Relaxed point defects in Tl2C3N6 (R-3c)

Each is one defect in a periodic cell, named by the atoms that it adds and removes. Nearby atoms may have rearranged, and its site needn't be the most stable one. Unless it was free, the lattice is the bulk crystal's, which may come from another functional.

N in place of one C atom (C17N37Tl12, charge +1), loosely relaxed in r2SCAN:
66
Lattice="-3.1823 -1.8373 -9.7838 -9.547 -5.512 0 -9.547 5.512 0" pbc="T T T"
Tl -12.749 -3.733 -9.602
Tl -6.446 -3.676 -9.595
Tl -9.532 1.834 -9.648
N -8.431 -4.034 -8.564
N -14.535 0.429 -8.559
N -14.698 -4.109 -8.51
N -18.439 -1.779 -8.549
N -5.776 -1.794 -8.535
N -8.206 0.345 -8.522
N -11.46 1.392 -8.497
N -11.408 -5.202 -8.443
N -12.087 -1.87 -8.428
C -8.685 -3.814 -7.384
C -18.112 -1.61 -7.381
C -5.498 -1.645 -7.351
C -14.587 0.047 -7.387
C -11.417 -5.559 -7.277
C -14.981 -3.887 -7.339
C -11.795 -1.69 -7.252
C -8.257 0.014 -7.342
C -11.778 1.619 -7.336
N -15.294 -3.724 -6.165
N -8.96 -3.645 -6.205
N -17.813 -1.382 -6.213
N -5.242 -1.444 -6.17
N -14.56 -0.331 -6.226
N -8.247 -0.313 -6.16
N -12.125 1.784 -6.173
N -11.353 -5.928 -6.1
N -11.526 -1.455 -6.08
Tl -15.893 -1.818 -5.07
Tl -3.276 -1.836 -5.121
Tl -9.559 -1.778 -4.992
Tl -9.469 -5.437 -4.829
Tl -12.726 0.024 -4.716
Tl -6.404 0.029 -4.732
N -10.138 -3.629 -3.62
N -7.717 -1.458 -3.583
N -14.1 -1.421 -3.627
N -17.161 -0.408 -3.639
N -10.779 -0.369 -3.555
N -4.42 -0.426 -3.648
N -6.996 1.912 -3.614
N -13.233 1.956 -3.595
N -10.805 3.989 -3.591
C -14.053 -1.837 -2.474
C -16.878 -0.203 -2.463
C -4.069 -0.243 -2.488
N -10.789 3.641 -2.467
C -10.468 -3.497 -2.445
C -7.689 -1.838 -2.419
C -10.494 -0.181 -2.379
C -7.33 2.046 -2.445
C -13.615 2.087 -2.437
N -10.767 -3.293 -1.275
N -14.088 -2.248 -1.322
N -7.732 -2.222 -1.254
N -16.556 -0.064 -1.29
N -3.67 -0.109 -1.338
N -13.954 2.264 -1.273
N -7.62 2.252 -1.27
N -10.825 3.289 -1.346
N -10.184 -0.057 -1.198
Tl -12.727 -3.691 -0.181
Tl -15.938 1.806 -0.178
Tl -9.457 1.739 -0.042

N in place of one Tl atom (C18N37Tl11, charge +2), loosely relaxed in r2SCAN:
66
Lattice="-3.1823 -1.8373 -9.7838 -9.547 -5.512 0 -9.547 5.512 0" pbc="T T T"
Tl -15.779 1.583 -9.671
Tl -12.778 -3.603 -9.625
Tl -9.515 1.877 -9.556
N -8.072 0.143 -8.573
N -14.696 -3.947 -8.517
N -11.914 -1.883 -8.522
N -5.414 -1.894 -8.518
N -18.404 -1.758 -8.468
N -14.495 0.204 -8.502
N -11.335 1.232 -8.494
N -8.29 -4.128 -8.364
N -11.672 -5.564 -8.13
C -5.062 -1.584 -7.43
C -8.127 -0.304 -7.438
C -11.764 1.581 -7.372
C -15.011 -3.815 -7.336
C -18.076 -1.653 -7.283
C -11.747 -1.742 -7.309
C -14.545 -0.017 -7.296
C -8.71 -4.053 -7.219
C -12.113 -5.78 -7.061
N -8.202 -0.749 -6.288
N -12.257 1.914 -6.321
N -15.37 -3.745 -6.169
N -5.069 -1.258 -6.184
N -9.202 -3.985 -6.086
N -17.769 -1.523 -6.109
N -11.605 -1.509 -6.115
N -14.531 -0.237 -6.095
N -12.442 -5.828 -5.795
N -4.086 -0.736 -5.45
Tl -9.766 -2.038 -4.959
Tl -15.709 -1.8 -5.01
Tl -6.958 0.153 -4.717
Tl -12.651 0.362 -4.733
Tl -18.931 -0.157 -4.592
N -4.549 -0.545 -4.228
N -10.702 -0.25 -3.69
N -13.871 -1.338 -3.56
N -16.922 -0.376 -3.589
N -6.719 1.932 -3.584
N -13.616 2.021 -3.61
N -10.616 3.861 -3.628
N -10.174 -3.747 -3.458
N -7.859 -1.557 -3.485
C -3.842 -0.09 -3.223
C -10.433 -0.085 -2.5
C -13.958 -1.685 -2.398
C -16.729 -0.165 -2.398
C -7.133 2.031 -2.416
C -13.749 2.208 -2.433
C -10.652 3.68 -2.424
C -10.475 -3.579 -2.295
C -7.768 -1.912 -2.315
N -3.517 0.245 -2.146
N -10.134 0.023 -1.314
N -7.455 2.197 -1.266
N -14.09 -2.071 -1.228
N -16.544 -0.013 -1.196
N -13.985 2.485 -1.228
N -10.741 3.4 -1.218
N -10.715 -3.382 -1.098
N -7.762 -2.295 -1.139
Tl -12.699 -3.491 -0.235
Tl -15.785 1.815 -0.114
Tl -9.428 1.841 -0.136

N in place of one Tl atom (C18N37Tl11, charge +3, atomic moments summing to 0.7 μB), loosely relaxed in r2SCAN:
66
Lattice="-3.1823 -1.8373 -9.7838 -9.547 -5.512 0 -9.547 5.512 0" pbc="T T T"
Tl -12.782 -3.585 -9.63
Tl -15.794 1.589 -9.634
Tl -9.484 1.873 -9.569
N -8.064 0.175 -8.558
N -14.676 -3.945 -8.528
N -5.413 -1.867 -8.509
N -11.918 -1.81 -8.539
N -14.507 0.166 -8.519
N -11.373 1.28 -8.51
N -8.277 -4.107 -8.395
N -18.492 -1.748 -8.444
N -11.67 -5.474 -8.116
C -5.046 -1.558 -7.424
C -8.12 -0.282 -7.425
C -11.793 1.571 -7.375
C -14.998 -3.815 -7.348
C -11.75 -1.674 -7.328
C -18.136 -1.641 -7.267
C -14.553 -0.07 -7.315
C -8.677 -4.026 -7.239
C -12.099 -5.727 -7.05
N -8.18 -0.735 -6.279
N -12.281 1.859 -6.304
N -15.377 -3.75 -6.187
N -5.041 -1.231 -6.179
N -9.164 -3.965 -6.106
N -17.807 -1.503 -6.102
N -11.597 -1.479 -6.127
N -14.529 -0.301 -6.117
N -12.409 -5.829 -5.782
N -4.053 -0.738 -5.434
Tl -9.74 -2.026 -4.976
Tl -15.741 -1.811 -5.007
Tl -6.913 0.134 -4.71
Tl -12.655 0.259 -4.734
Tl -18.948 -0.151 -4.567
N -4.501 -0.574 -4.2
N -10.685 -0.276 -3.704
N -13.872 -1.339 -3.562
N -16.943 -0.405 -3.583
N -6.69 1.931 -3.562
N -13.628 1.952 -3.635
N -10.656 3.876 -3.615
N -10.176 -3.739 -3.488
N -7.828 -1.547 -3.462
C -3.815 -0.115 -3.183
C -10.42 -0.103 -2.515
C -13.77 2.143 -2.455
C -13.935 -1.69 -2.398
C -16.728 -0.189 -2.397
C -7.125 2.047 -2.405
C -10.693 3.694 -2.414
C -10.479 -3.576 -2.321
C -7.752 -1.897 -2.293
N -3.52 0.211 -2.094
N -10.132 0.018 -1.329
N -7.469 2.233 -1.263
N -14.003 2.435 -1.262
N -14.064 -2.095 -1.237
N -16.511 -0.032 -1.201
N -10.779 3.415 -1.204
N -10.718 -3.381 -1.126
N -7.77 -2.281 -1.114
Tl -12.685 -3.527 -0.219
Tl -9.441 1.858 -0.189
Tl -15.844 1.818 -0.099

N in place of one Tl atom (C18N37Tl11, charge +1, atomic moments summing to 0.7 μB), loosely relaxed in r2SCAN:
66
Lattice="-3.1823 -1.8373 -9.7838 -9.547 -5.512 0 -9.547 5.512 0" pbc="T T T"
Tl -15.74 1.691 -9.687
Tl -12.741 -3.665 -9.574
Tl -9.503 1.839 -9.567
N -14.73 -3.966 -8.518
N -11.952 -1.895 -8.484
N -18.409 -1.794 -8.464
N -5.514 -1.826 -8.547
N -14.5 0.249 -8.502
N -8.104 0.152 -8.538
N -11.332 1.204 -8.471
N -8.314 -4.121 -8.361
N -11.647 -5.449 -8.225
C -5.087 -1.553 -7.456
C -8.15 -0.291 -7.4
C -11.769 1.558 -7.358
C -15.062 -3.802 -7.349
C -18.106 -1.658 -7.278
C -11.762 -1.723 -7.281
C -14.569 0.001 -7.304
C -8.763 -4.032 -7.232
C -12.062 -5.639 -7.126
N -12.27 1.893 -6.312
N -15.442 -3.695 -6.19
N -5.006 -1.181 -6.25
N -8.177 -0.729 -6.249
N -9.273 -3.945 -6.105
N -17.82 -1.485 -6.105
N -11.593 -1.462 -6.097
N -14.568 -0.239 -6.104
N -12.366 -5.685 -5.88
N -3.946 -0.81 -5.47
Tl -9.718 -1.968 -4.956
Tl -15.775 -1.776 -5.005
Tl -6.748 0.112 -4.752
Tl -12.686 0.333 -4.74
Tl -19.017 -0.118 -4.615
N -4.474 -0.453 -4.256
N -13.92 -1.353 -3.567
N -16.996 -0.354 -3.584
N -10.745 -0.271 -3.645
N -13.648 1.979 -3.573
N -6.82 1.956 -3.613
N -10.635 3.857 -3.645
N -10.14 -3.693 -3.466
N -7.804 -1.495 -3.492
C -3.823 -0.194 -3.168
C -10.45 -0.122 -2.46
C -13.969 -1.744 -2.417
C -16.756 -0.166 -2.399
C -7.174 2.037 -2.432
C -13.724 2.134 -2.385
C -10.625 3.661 -2.442
C -10.441 -3.558 -2.298
C -7.711 -1.878 -2.331
N -3.53 0.055 -2.047
N -14.081 -2.159 -1.255
N -10.123 -0.032 -1.281
N -7.462 2.171 -1.265
N -7.714 -2.281 -1.164
N -16.513 -0.035 -1.203
N -13.895 2.347 -1.159
N -10.693 3.379 -1.237
N -10.688 -3.403 -1.099
Tl -12.7 -3.588 -0.224
Tl -15.79 1.796 -0.083
Tl -9.427 1.802 -0.116

C in place of one N atom (C19N35Tl12, charge -1), loosely relaxed in r2SCAN:
66
Lattice="-3.1823 -1.8373 -9.7838 -9.547 -5.512 0 -9.547 5.512 0" pbc="T T T"
Tl -12.789 -3.721 -9.703
Tl -6.354 -3.647 -9.619
Tl -9.546 1.816 -9.622
N -12.133 -1.888 -8.637
N -8.112 0.327 -8.599
N -11.306 -5.095 -8.467
N -8.279 -4.095 -8.499
N -18.46 -1.814 -8.495
N -5.686 -1.793 -8.482
N -14.547 0.365 -8.522
N -11.46 1.369 -8.47
N -14.758 -3.889 -8.374
C -11.822 -1.735 -7.452
C -8.187 -0.059 -7.433
C -14.595 0.005 -7.351
C -11.368 -5.502 -7.318
C -8.584 -3.883 -7.331
C -18.14 -1.658 -7.323
C -5.392 -1.662 -7.305
C -11.784 1.616 -7.316
C -14.992 -3.811 -7.194
N -11.539 -1.499 -6.289
N -8.214 -0.411 -6.265
N -8.92 -3.732 -6.165
N -17.852 -1.436 -6.152
N -14.593 -0.348 -6.18
N -12.149 1.794 -6.16
N -11.372 -5.885 -6.149
N -5.133 -1.463 -6.119
N -15.261 -3.749 -5.981
Tl -9.584 -1.843 -5.086
Tl -15.924 -1.859 -4.996
Tl -3.195 -1.81 -5.006
Tl -12.746 0.002 -4.792
Tl -9.543 -5.508 -4.726
Tl -6.379 -0.012 -4.731
N -10.758 -0.317 -3.795
N -7.698 -1.517 -3.689
N -14.076 -1.444 -3.658
N -10.139 -3.602 -3.6
N -17.15 -0.438 -3.584
N -4.451 -0.443 -3.563
N -7.087 1.849 -3.558
N -13.314 1.886 -3.588
N -10.895 4.047 -3.605
C -10.498 -0.09 -2.607
C -14.096 -1.783 -2.477
C -7.591 -1.837 -2.502
C -10.472 -3.449 -2.428
C -4.194 -0.254 -2.379
C -16.878 -0.201 -2.411
C -13.627 2.001 -2.411
C -7.358 2.013 -2.382
C -10.857 3.706 -2.429
N -10.226 0.063 -1.434
N -14.162 -2.161 -1.322
N -7.557 -2.128 -1.319
N -10.872 3.369 -1.253
C -10.783 -3.212 -1.189
N -3.918 -0.088 -1.198
N -16.592 -0.026 -1.234
N -13.897 2.159 -1.224
N -7.61 2.238 -1.199
Tl -12.677 -3.626 -0.21
Tl -9.556 1.824 -0.161
Tl -6.336 -3.656 -0.141

Tl in place of one N atom (C18N35Tl13, charge +2), loosely relaxed in r2SCAN:
66
Lattice="-3.1823 -1.8373 -9.7838 -9.547 -5.512 0 -9.547 5.512 0" pbc="T T T"
Tl -12.696 -7.249 -9.78
Tl -9.493 1.819 -9.688
Tl -6.445 -3.678 -9.568
Tl -12.612 -3.524 -9.579
N -14.565 -4.219 -8.749
N -18.466 -1.777 -8.567
N -11.963 -1.629 -8.593
N -14.56 0.379 -8.575
N -8.163 0.361 -8.552
N -11.533 1.593 -8.585
N -5.671 -1.806 -8.525
N -11.339 -5.067 -8.404
N -8.345 -4.087 -8.304
C -14.907 -3.954 -7.573
C -18.141 -1.645 -7.389
C -11.704 -1.512 -7.396
C -14.601 0.008 -7.406
C -8.185 0.023 -7.376
C -11.802 1.692 -7.382
C -5.437 -1.679 -7.322
C -11.428 -5.412 -7.228
C -8.673 -3.868 -7.154
N -15.266 -3.757 -6.434
N -17.866 -1.466 -6.211
N -11.471 -1.363 -6.209
N -14.568 -0.356 -6.237
N -8.15 -0.337 -6.202
N -12.132 1.789 -6.208
N -11.473 -5.757 -6.054
N -5.186 -1.499 -6.137
N -9.048 -3.712 -5.979
Tl -15.898 -1.844 -5.169
Tl -9.539 -1.724 -5.053
Tl -3.208 -1.835 -5.021
Tl -12.752 0.018 -4.767
Tl -6.352 0.003 -4.781
Tl -19.095 -0.048 -4.73
N -14.083 -1.484 -3.715
N -10.795 -0.452 -3.653
N -17.119 -0.318 -3.687
N -6.921 1.93 -3.723
N -10.808 3.922 -3.679
N -7.763 -1.475 -3.559
N -4.46 -0.433 -3.582
N -13.28 1.903 -3.543
N -10.46 -3.712 -3.122
C -7.279 2.087 -2.555
C -14.047 -1.826 -2.539
C -16.85 -0.152 -2.505
C -10.498 -0.238 -2.481
C -10.788 3.683 -2.478
C -7.784 -1.901 -2.419
C -4.205 -0.224 -2.403
C -13.647 2.084 -2.392
C -11.024 -3.61 -2.099
N -14.066 -2.169 -1.363
N -7.596 2.301 -1.391
N -7.848 -2.344 -1.266
N -10.194 -0.062 -1.309
N -16.557 -0.038 -1.315
N -10.81 3.462 -1.269
N -3.921 -0.076 -1.215
N -13.982 2.335 -1.232
Tl -12.737 -3.66 -0.308
Tl -9.536 1.874 -0.241
Tl -6.337 -3.659 -0.121

Tl in place of one N atom (C18N35Tl13, charge +4), loosely relaxed in r2SCAN:
66
Lattice="-3.1823 -1.8373 -9.7838 -9.547 -5.512 0 -9.547 5.512 0" pbc="T T T"
Tl -9.553 1.878 -9.654
Tl -6.422 -3.667 -9.485
Tl -12.667 -3.541 -9.52
N -14.709 -4.19 -8.764
N -11.8 -5.518 -8.658
N -18.434 -1.669 -8.655
N -14.524 0.335 -8.659
N -11.682 1.975 -8.671
N -5.234 -1.894 -8.586
N -11.988 -1.651 -8.57
N -8.287 0.373 -8.482
N -8.425 -3.979 -8.362
C -15.037 -3.949 -7.576
C -18.096 -1.542 -7.477
C -14.57 -0.048 -7.484
C -11.648 -5.729 -7.433
C -5.17 -1.662 -7.359
C -11.709 -1.469 -7.386
C -11.938 1.915 -7.443
C -8.252 0.028 -7.305
C -8.752 -3.808 -7.203
N -15.346 -3.762 -6.422
N -11.454 -5.978 -6.265
N -17.804 -1.394 -6.298
N -14.556 -0.411 -6.32
N -12.241 1.849 -6.275
N -5.094 -1.396 -6.176
N -11.433 -1.24 -6.222
N -8.164 -0.349 -6.141
N -9.142 -3.692 -6.026
Tl -15.895 -1.865 -5.157
Tl -9.544 -1.739 -4.998
Tl -3.209 -1.84 -4.912
Tl -19.084 -0.056 -4.866
Tl -12.768 -0.01 -4.81
Tl -6.375 0.02 -4.753
N -14.158 -1.418 -3.698
N -6.913 1.924 -3.663
N -10.823 4.076 -3.672
N -10.887 -0.668 -3.576
N -17.168 -0.379 -3.641
N -7.719 -1.487 -3.528
N -4.456 -0.407 -3.5
N -13.168 1.874 -3.539
N -10.219 -3.937 -2.994
C -14.113 -1.775 -2.527
C -17.063 -0.167 -2.455
C -7.264 2.066 -2.495
C -10.668 3.862 -2.48
C -7.688 -1.811 -2.354
C -10.553 -0.381 -2.432
C -13.539 2.063 -2.384
C -4.139 -0.174 -2.345
C -10.271 -4.057 -1.825
N -14.131 -2.113 -1.346
N -10.231 -0.135 -1.277
N -7.572 2.269 -1.32
N -10.549 3.684 -1.264
N -7.703 -2.126 -1.155
N -16.964 0.019 -1.221
N -3.78 -0.031 -1.167
N -13.883 2.314 -1.232
Tl -9.527 1.807 -0.298
Tl -12.901 -3.624 -0.187
Tl -6.338 -3.634 -0.234
Tl -9.555 -5.497 -0.084

Tl in place of one N atom (C18N35Tl13, charge +1, atomic moments summing to 0.8 μB), loosely relaxed in r2SCAN:
66
Lattice="-3.1823 -1.8373 -9.7838 -9.547 -5.512 0 -9.547 5.512 0" pbc="T T T"
Tl -9.472 1.84 -9.65
Tl -6.444 -3.683 -9.596
Tl -12.61 -3.557 -9.596
N -14.559 -4.198 -8.726
N -5.637 -1.801 -8.567
N -11.983 -1.662 -8.574
N -11.554 1.625 -8.603
N -11.423 -5.21 -8.479
N -18.326 -1.806 -8.526
N -14.584 0.377 -8.536
N -8.165 0.358 -8.549
N -8.382 -3.971 -8.417
C -14.891 -3.954 -7.545
C -5.435 -1.68 -7.356
C -11.713 -1.535 -7.379
C -14.611 -0.001 -7.372
C -8.191 0.052 -7.362
C -11.834 1.711 -7.4
C -11.546 -5.481 -7.274
C -18.063 -1.719 -7.326
C -8.639 -3.725 -7.239
N -15.25 -3.774 -6.403
N -5.224 -1.527 -6.161
N -11.475 -1.373 -6.196
N -14.561 -0.381 -6.208
N -8.172 -0.28 -6.182
N -12.165 1.785 -6.228
N -11.635 -5.723 -6.085
N -8.909 -3.571 -6.051
N -17.849 -1.592 -6.129
Tl -15.871 -1.867 -5.123
Tl -3.243 -1.862 -5.04
Tl -9.548 -1.714 -5.019
Tl -12.76 0.016 -4.762
Tl -6.362 -0.004 -4.782
Tl -19.081 -0.035 -4.674
N -13.977 -1.602 -3.734
N -10.757 -0.287 -3.684
N -6.883 1.906 -3.673
N -10.906 3.722 -3.693
N -7.775 -1.429 -3.551
N -16.919 -0.353 -3.619
N -4.47 -0.449 -3.608
N -13.414 1.86 -3.589
N -10.554 -3.308 -3.132
C -13.988 -1.89 -2.543
C -10.492 -0.157 -2.491
C -7.257 2.064 -2.511
C -10.897 3.522 -2.493
C -7.794 -1.886 -2.42
C -16.682 -0.185 -2.44
C -4.192 -0.217 -2.438
C -13.726 2.059 -2.423
C -11.048 -3.381 -2.071
N -14.048 -2.187 -1.356
N -7.583 2.286 -1.351
N -7.863 -2.374 -1.29
N -10.208 -0.055 -1.306
N -3.885 -0.058 -1.26
N -14.02 2.343 -1.265
N -10.873 3.369 -1.263
N -16.481 -0.044 -1.224
Tl -12.714 -3.661 -0.282
Tl -9.514 -5.43 -0.204
Tl -9.547 1.866 -0.209
Tl -15.861 1.849 -0.027

Tl in place of one N atom (C18N35Tl13, charge +3, atomic moments summing to 0.8 μB), loosely relaxed in r2SCAN:
66
Lattice="-3.1823 -1.8373 -9.7838 -9.547 -5.512 0 -9.547 5.512 0" pbc="T T T"
Tl -9.475 1.817 -9.651
Tl -12.636 -3.521 -9.566
Tl -6.439 -3.671 -9.541
N -14.604 -4.18 -8.739
N -5.445 -1.828 -8.591
N -18.423 -1.746 -8.602
N -11.951 -1.637 -8.594
N -8.151 0.333 -8.555
N -14.537 0.373 -8.611
N -11.568 1.733 -8.594
N -11.522 -5.307 -8.549
N -8.395 -4.037 -8.33
C -14.947 -3.935 -7.562
C -5.313 -1.658 -7.365
C -18.109 -1.609 -7.421
C -11.697 -1.489 -7.399
C -14.591 -0.007 -7.44
C -8.174 0.004 -7.376
C -11.838 1.769 -7.38
C -11.519 -5.571 -7.335
C -8.731 -3.843 -7.178
N -15.304 -3.756 -6.418
N -14.573 -0.374 -6.275
N -11.48 -5.865 -6.156
N -17.84 -1.422 -6.24
N -5.15 -1.447 -6.179
N -11.458 -1.306 -6.218
N -8.146 -0.347 -6.199
N -12.171 1.807 -6.209
N -9.123 -3.701 -6.005
Tl -15.902 -1.862 -5.168
Tl -9.541 -1.707 -5.038
Tl -3.229 -1.851 -4.948
Tl -19.102 -0.038 -4.802
Tl -12.767 0.002 -4.783
Tl -6.367 0.019 -4.771
N -14.134 -1.454 -3.717
N -6.92 1.93 -3.684
N -10.827 4.016 -3.673
N -7.753 -1.477 -3.571
N -10.855 -0.555 -3.609
N -4.487 -0.449 -3.552
N -17.162 -0.342 -3.647
N -13.23 1.875 -3.519
N -10.379 -3.849 -3.033
C -14.07 -1.803 -2.544
C -10.527 -0.287 -2.458
C -16.986 -0.151 -2.462
C -7.26 2.09 -2.514
C -10.732 3.775 -2.477
C -7.748 -1.846 -2.409
C -4.202 -0.228 -2.382
C -13.603 2.057 -2.369
C -10.847 -3.726 -1.963
N -14.058 -2.137 -1.364
N -10.199 -0.069 -1.3
N -7.565 2.311 -1.345
N -10.687 3.567 -1.264
N -7.779 -2.22 -1.232
N -3.886 -0.07 -1.202
N -16.805 -0.008 -1.237
N -13.94 2.304 -1.21
Tl -12.724 -3.637 -0.316
Tl -9.516 1.849 -0.256
Tl -6.349 -3.638 -0.163
Tl -19.047 0.006 -0.007
